Relaxed structures from a DFT study of CCN adsorbed on Si-terminated TaSi2(10-12)

They can include metastable forms and reference structures, such as a clean host or a free molecule. Learned potentials proposed many of the starting structures, and made any amorphous part.

A slab (C2NSi60Ta27), relaxed in rev-vdW-DF2 with the first 45 atoms held:
90
Lattice="14.3049 0 0 -4.6427 10.6756 0 0 0 22.5" pbc="T T F"
Si 10.787 1.638 6
Si 6.519 2.264 6.038
Si -0.298 5.197 6
Si 9.74 5.822 6.038
Si 2.923 8.755 6
Si -1.344 9.381 6.038
Si 13.721 0.529 6.488
Si 2.636 4.087 6.488
Si 5.857 7.646 6.488
Ta 8.317 0.564 6.88
Si 4.068 1.101 6.86
Ta 11.538 4.123 6.88
Si 7.289 4.66 6.86
Ta 0.454 7.681 6.88
Si 10.509 8.218 6.86
Ta 0.257 3.004 7.31
Ta 3.478 6.563 7.31
Ta 6.698 10.121 7.31
Ta 1.67 0.107 7.74
Ta 4.891 3.665 7.74
Ta 8.112 7.224 7.74
Si 9.069 3.049 7.759
Si -2.015 6.607 7.759
Si 1.205 10.166 7.759
Si 12.182 1.921 8.132
Si 1.098 5.48 8.132
Si 4.319 9.038 8.132
Si 6.761 2.045 8.581
Si 2.493 2.671 8.62
Si 9.981 5.604 8.581
Si 5.714 6.229 8.62
Si -1.103 9.162 8.581
Si 8.935 9.788 8.62
Si 9.695 0.936 9.069
Si -1.389 4.494 9.069
Si 1.831 8.053 9.069
Si 0.042 1.508 9.442
Si 3.263 5.067 9.442
Si 6.483 8.625 9.442
Ta 4.291 0.971 9.461
Ta 7.512 4.53 9.461
Ta 10.733 8.088 9.461
Ta 10.536 3.411 9.891
Ta -0.548 6.97 9.891
Ta 2.672 10.528 9.891
Ta 11.947 0.519 10.3
Si 5.081 3.452 10.337
Ta 0.857 4.072 10.333
Si 8.273 7.003 10.316
Ta 4.085 7.634 10.31
Si -2.827 10.546 10.312
Si 8.192 2.308 10.7
Si 11.405 5.875 10.701
Si 0.322 9.43 10.707
Si 2.701 2.409 11.128
Si 12.773 3.074 11.162
Si 5.97 6.062 11.158
Si 1.689 6.64 11.231
Si 4.901 10.208 11.177
Si 9.15 9.579 11.252
Si 5.655 1.349 11.709
Si 8.857 4.895 11.699
Si -2.197 8.447 11.731
Ta 3.475 4.904 11.934
Ta 0.265 1.393 12.036
Ta 6.734 8.55 12.015
Si -0.741 5.491 12.144
Si 10.383 1.961 12.216
Si 2.517 9.052 12.244
Ta 3.321 0.194 12.386
Ta 9.779 7.345 12.395
Ta 6.379 3.939 12.556
Ta 11.098 4.478 12.844
Si 12.2 0.374 12.93
Ta 7.893 0.943 12.868
Ta 0.091 7.998 12.853
Si 4.453 7.708 12.995
Si 1.148 3.92 13.057
Si 7.448 6.301 13.189
Si -3.713 9.764 13.234
Si 3.148 2.512 13.524
Si 12.965 2.886 13.581
Si 8.808 3.353 13.638
Si -2.188 6.85 13.644
Si 5.194 10.105 13.61
N 4.524 3.696 13.672
Si 1.008 10.427 13.657
C 4.778 5.027 13.774
C 3.858 6.131 13.839
Si 1.888 6.177 13.786

A slab (C2NSi60Ta27), relaxed in rev-vdW-DF2 with the first 45 atoms held:
90
Lattice="14.3049 0 0 -4.6427 10.6756 0 0 0 22.5" pbc="T T F"
Si 10.787 1.638 6
Si 6.519 2.264 6.038
Si -0.298 5.197 6
Si 9.74 5.822 6.038
Si 2.923 8.755 6
Si -1.344 9.381 6.038
Si 13.721 0.529 6.488
Si 2.636 4.087 6.488
Si 5.857 7.646 6.488
Ta 8.317 0.564 6.88
Si 4.068 1.101 6.86
Ta 11.538 4.123 6.88
Si 7.289 4.66 6.86
Ta 0.454 7.681 6.88
Si 10.509 8.218 6.86
Ta 0.257 3.004 7.31
Ta 3.478 6.563 7.31
Ta 6.698 10.121 7.31
Ta 1.67 0.107 7.74
Ta 4.891 3.665 7.74
Ta 8.112 7.224 7.74
Si 9.069 3.049 7.759
Si -2.015 6.607 7.759
Si 1.205 10.166 7.759
Si 12.182 1.921 8.132
Si 1.098 5.48 8.132
Si 4.319 9.038 8.132
Si 6.761 2.045 8.581
Si 2.493 2.671 8.62
Si 9.981 5.604 8.581
Si 5.714 6.229 8.62
Si -1.103 9.162 8.581
Si 8.935 9.788 8.62
Si 9.695 0.936 9.069
Si -1.389 4.494 9.069
Si 1.831 8.053 9.069
Si 0.042 1.508 9.442
Si 3.263 5.067 9.442
Si 6.483 8.625 9.442
Ta 4.291 0.971 9.461
Ta 7.512 4.53 9.461
Ta 10.733 8.088 9.461
Ta 10.536 3.411 9.891
Ta -0.548 6.97 9.891
Ta 2.672 10.528 9.891
Ta 11.948 0.514 10.291
Si 5.051 3.444 10.336
Ta 0.87 4.072 10.334
Si 8.284 7.006 10.323
Ta 4.088 7.631 10.292
Si -2.825 10.558 10.308
Si 8.201 2.304 10.668
Si 11.407 5.885 10.701
Si 0.319 9.439 10.687
Si 2.743 2.45 11.181
Si 12.786 3.087 11.17
Si 5.942 6.025 11.222
Si 1.698 6.636 11.179
Si 4.899 10.204 11.16
Si 9.139 9.568 11.253
Si 5.648 1.343 11.688
Si 8.881 4.91 11.732
Si -2.223 8.471 11.72
Ta 0.265 1.388 12.019
Ta 3.534 4.962 12.047
Ta 6.701 8.556 12.017
Si 10.425 1.91 12.174
Si -0.686 5.5 12.185
Si 2.515 9.056 12.224
Ta 3.317 0.202 12.374
Ta 6.583 3.789 12.408
Ta 9.777 7.343 12.409
Ta 7.902 0.941 12.838
Ta 0.055 8.031 12.822
Si 12.205 0.299 12.931
Ta 11.145 4.476 12.852
Si 4.297 7.442 12.914
Si 1.207 3.776 13.027
Si 7.431 6.388 13.216
Si -3.738 9.769 13.252
Si 3.303 2.524 13.555
Si 12.856 2.711 13.575
Si 8.965 3.223 13.616
Si 1.622 6.163 13.599
Si -2.2 6.872 13.623
Si 4.951 9.839 13.578
Si 0.992 10.448 13.628
C 4.659 3.786 13.725
C 5.546 4.601 14.265
N 6.65 5.2 14.341

A slab (C2NSi60Ta27), relaxed in rev-vdW-DF2 with the first 45 atoms held:
90
Lattice="14.3049 0 0 -4.6427 10.6756 0 0 0 22.5" pbc="T T F"
Si 10.787 1.638 6
Si 6.519 2.264 6.038
Si -0.298 5.197 6
Si 9.74 5.822 6.038
Si 2.923 8.755 6
Si -1.344 9.381 6.038
Si 13.721 0.529 6.488
Si 2.636 4.087 6.488
Si 5.857 7.646 6.488
Ta 8.317 0.564 6.88
Si 4.068 1.101 6.86
Ta 11.538 4.123 6.88
Si 7.289 4.66 6.86
Ta 0.454 7.681 6.88
Si 10.509 8.218 6.86
Ta 0.257 3.004 7.31
Ta 3.478 6.563 7.31
Ta 6.698 10.121 7.31
Ta 1.67 0.107 7.74
Ta 4.891 3.665 7.74
Ta 8.112 7.224 7.74
Si 9.069 3.049 7.759
Si -2.015 6.607 7.759
Si 1.205 10.166 7.759
Si 12.182 1.921 8.132
Si 1.098 5.48 8.132
Si 4.319 9.038 8.132
Si 6.761 2.045 8.581
Si 2.493 2.671 8.62
Si 9.981 5.604 8.581
Si 5.714 6.229 8.62
Si -1.103 9.162 8.581
Si 8.935 9.788 8.62
Si 9.695 0.936 9.069
Si -1.389 4.494 9.069
Si 1.831 8.053 9.069
Si 0.042 1.508 9.442
Si 3.263 5.067 9.442
Si 6.483 8.625 9.442
Ta 4.291 0.971 9.461
Ta 7.512 4.53 9.461
Ta 10.733 8.088 9.461
Ta 10.536 3.411 9.891
Ta -0.548 6.97 9.891
Ta 2.672 10.528 9.891
Ta 11.952 0.519 10.335
Si 5.044 3.44 10.306
Ta 0.865 4.066 10.325
Si 8.255 7.004 10.306
Ta 4.082 7.636 10.297
Si -2.801 10.561 10.351
Si 8.178 2.319 10.688
Si 11.4 5.874 10.68
Si 0.327 9.421 10.678
Si 9.214 9.568 11.125
Si 2.746 2.48 11.213
Si 12.771 3.07 11.211
Si 5.928 6.028 11.241
Si 1.688 6.635 11.161
Si 4.913 10.193 11.164
Si 5.652 1.339 11.694
Si 8.867 4.901 11.712
Si -2.245 8.48 11.732
Ta 0.259 1.36 12.009
Ta 3.517 4.979 12.026
Si 10.311 1.955 12.124
Ta 6.742 8.53 12.06
Si -0.761 5.522 12.19
Si 2.538 9.076 12.197
Ta 3.35 0.258 12.441
Ta 6.548 3.788 12.368
Ta 9.746 7.285 12.376
Ta 7.901 0.926 12.841
Ta 11.133 4.457 12.822
Ta 0.032 8.077 12.845
Si 4.378 7.491 12.925
Si 12.136 0.406 13.033
Si 1.172 4.252 12.997
Si 4.271 2.719 13.218
Si 7.343 6.174 13.246
Si 9.188 9.456 13.517
Si 8.873 3.313 13.636
Si 2.015 6.614 13.597
Si -2.212 6.869 13.649
Si 5.056 9.967 13.593
Si 1.012 10.457 13.646
Si 12.73 2.675 13.763
N 1.833 0.704 13.87
C 0.368 2.782 13.929
C 1.16 1.704 14.098

A slab (C2NSi60Ta27), relaxed in rev-vdW-DF2 with the first 45 atoms held:
90
Lattice="14.3049 0 0 -4.6427 10.6756 0 0 0 22.5" pbc="T T F"
Si 10.787 1.638 6
Si 6.519 2.264 6.038
Si -0.298 5.197 6
Si 9.74 5.822 6.038
Si 2.923 8.755 6
Si -1.344 9.381 6.038
Si 13.721 0.529 6.488
Si 2.636 4.087 6.488
Si 5.857 7.646 6.488
Ta 8.317 0.564 6.88
Si 4.068 1.101 6.86
Ta 11.538 4.123 6.88
Si 7.289 4.66 6.86
Ta 0.454 7.681 6.88
Si 10.509 8.218 6.86
Ta 0.257 3.004 7.31
Ta 3.478 6.563 7.31
Ta 6.698 10.121 7.31
Ta 1.67 0.107 7.74
Ta 4.891 3.665 7.74
Ta 8.112 7.224 7.74
Si 9.069 3.049 7.759
Si -2.015 6.607 7.759
Si 1.205 10.166 7.759
Si 12.182 1.921 8.132
Si 1.098 5.48 8.132
Si 4.319 9.038 8.132
Si 6.761 2.045 8.581
Si 2.493 2.671 8.62
Si 9.981 5.604 8.581
Si 5.714 6.229 8.62
Si -1.103 9.162 8.581
Si 8.935 9.788 8.62
Si 9.695 0.936 9.069
Si -1.389 4.494 9.069
Si 1.831 8.053 9.069
Si 0.042 1.508 9.442
Si 3.263 5.067 9.442
Si 6.483 8.625 9.442
Ta 4.291 0.971 9.461
Ta 7.512 4.53 9.461
Ta 10.733 8.088 9.461
Ta 10.536 3.411 9.891
Ta -0.548 6.97 9.891
Ta 2.672 10.528 9.891
Ta 11.948 0.504 10.323
Si 5.036 3.437 10.306
Ta 0.86 4.069 10.3
Si 8.276 7.013 10.342
Ta 4.084 7.626 10.339
Si -2.803 10.556 10.31
Si 8.183 2.325 10.691
Si 11.407 5.873 10.694
Si 0.313 9.442 10.698
Si 9.201 9.604 11.138
Si 2.712 2.458 11.243
Si 12.758 3.082 11.189
Si 5.941 5.982 11.154
Si 1.695 6.644 11.172
Si 4.908 10.213 11.217
Si 5.636 1.347 11.719
Si 8.869 4.917 11.711
Si -2.208 8.472 11.711
Ta 0.307 1.435 12.008
Ta 3.478 4.951 12.03
Ta 6.708 8.495 12.019
Si -0.692 5.51 12.189
Si 2.502 9.059 12.159
Si 10.373 1.913 12.253
Ta 3.329 0.233 12.394
Ta 6.539 3.755 12.374
Ta 9.724 7.439 12.471
Ta 7.904 0.909 12.827
Ta 0.038 8.038 12.849
Si 1.102 3.895 12.935
Ta 11.12 4.504 12.864
Si 12.363 0.575 12.987
Si 4.415 7.297 13.045
Si 4.13 2.654 13.242
Si -3.671 9.846 13.175
Si 6.541 6.062 13.536
Si -1.274 2.952 13.624
Si 8.866 3.32 13.639
Si 1.763 6.302 13.582
Si -2.214 6.879 13.637
Si 4.634 9.59 13.637
Si 0.996 10.424 13.623
C 7.92 7.284 13.711
C 8.188 8.618 13.781
N 7.403 9.721 13.823

A slab (C2NSi60Ta27), relaxed in rev-vdW-DF2 with the first 45 atoms held:
90
Lattice="14.3049 0 0 -4.6427 10.6756 0 0 0 22.5" pbc="T T F"
Si 10.787 1.638 6
Si 6.519 2.264 6.038
Si -0.298 5.197 6
Si 9.74 5.822 6.038
Si 2.923 8.755 6
Si -1.344 9.381 6.038
Si 13.721 0.529 6.488
Si 2.636 4.087 6.488
Si 5.857 7.646 6.488
Ta 8.317 0.564 6.88
Si 4.068 1.101 6.86
Ta 11.538 4.123 6.88
Si 7.289 4.66 6.86
Ta 0.454 7.681 6.88
Si 10.509 8.218 6.86
Ta 0.257 3.004 7.31
Ta 3.478 6.563 7.31
Ta 6.698 10.121 7.31
Ta 1.67 0.107 7.74
Ta 4.891 3.665 7.74
Ta 8.112 7.224 7.74
Si 9.069 3.049 7.759
Si -2.015 6.607 7.759
Si 1.205 10.166 7.759
Si 12.182 1.921 8.132
Si 1.098 5.48 8.132
Si 4.319 9.038 8.132
Si 6.761 2.045 8.581
Si 2.493 2.671 8.62
Si 9.981 5.604 8.581
Si 5.714 6.229 8.62
Si -1.103 9.162 8.581
Si 8.935 9.788 8.62
Si 9.695 0.936 9.069
Si -1.389 4.494 9.069
Si 1.831 8.053 9.069
Si 0.042 1.508 9.442
Si 3.263 5.067 9.442
Si 6.483 8.625 9.442
Ta 4.291 0.971 9.461
Ta 7.512 4.53 9.461
Ta 10.733 8.088 9.461
Ta 10.536 3.411 9.891
Ta -0.548 6.97 9.891
Ta 2.672 10.528 9.891
Ta 11.956 0.522 10.299
Si 5.05 3.451 10.323
Ta 0.862 4.072 10.301
Si 8.283 7.003 10.327
Ta 4.083 7.638 10.299
Si -2.819 10.557 10.306
Si 8.181 2.326 10.7
Si 11.39 5.877 10.699
Si 0.298 9.435 10.691
Si 5.963 6.031 11.149
Si 12.781 3.083 11.156
Si 1.692 6.642 11.224
Si 9.159 9.569 11.249
Si 4.904 10.213 11.156
Si 2.692 2.461 11.256
Si 5.625 1.38 11.718
Si -2.219 8.461 11.728
Si 8.807 4.916 11.793
Ta 0.275 1.405 12.037
Ta 3.514 4.956 12.006
Ta 6.72 8.561 12.006
Si 10.402 1.967 12.184
Si -0.709 5.479 12.171
Si 2.449 9.078 12.168
Ta 3.314 0.209 12.376
Ta 9.774 7.335 12.43
Ta 6.461 3.824 12.471
Ta 7.891 0.941 12.845
Ta 11.104 4.484 12.846
Ta 0.066 8.019 12.849
Si 12.219 0.376 12.923
Si 4.4 7.88 12.949
Si 1.115 3.955 12.965
Si 7.321 6.38 13.24
Si 4.055 2.579 13.292
Si -3.729 9.782 13.252
Si 12.917 2.834 13.578
Si 8.876 3.275 13.636
Si -2.195 6.862 13.635
Si 5.265 10.23 13.604
Si 0.997 10.441 13.65
Si 1.849 6.258 13.761
C 4.872 5.509 13.918
C 3.782 6.332 13.904
N 6.124 5.278 14.148
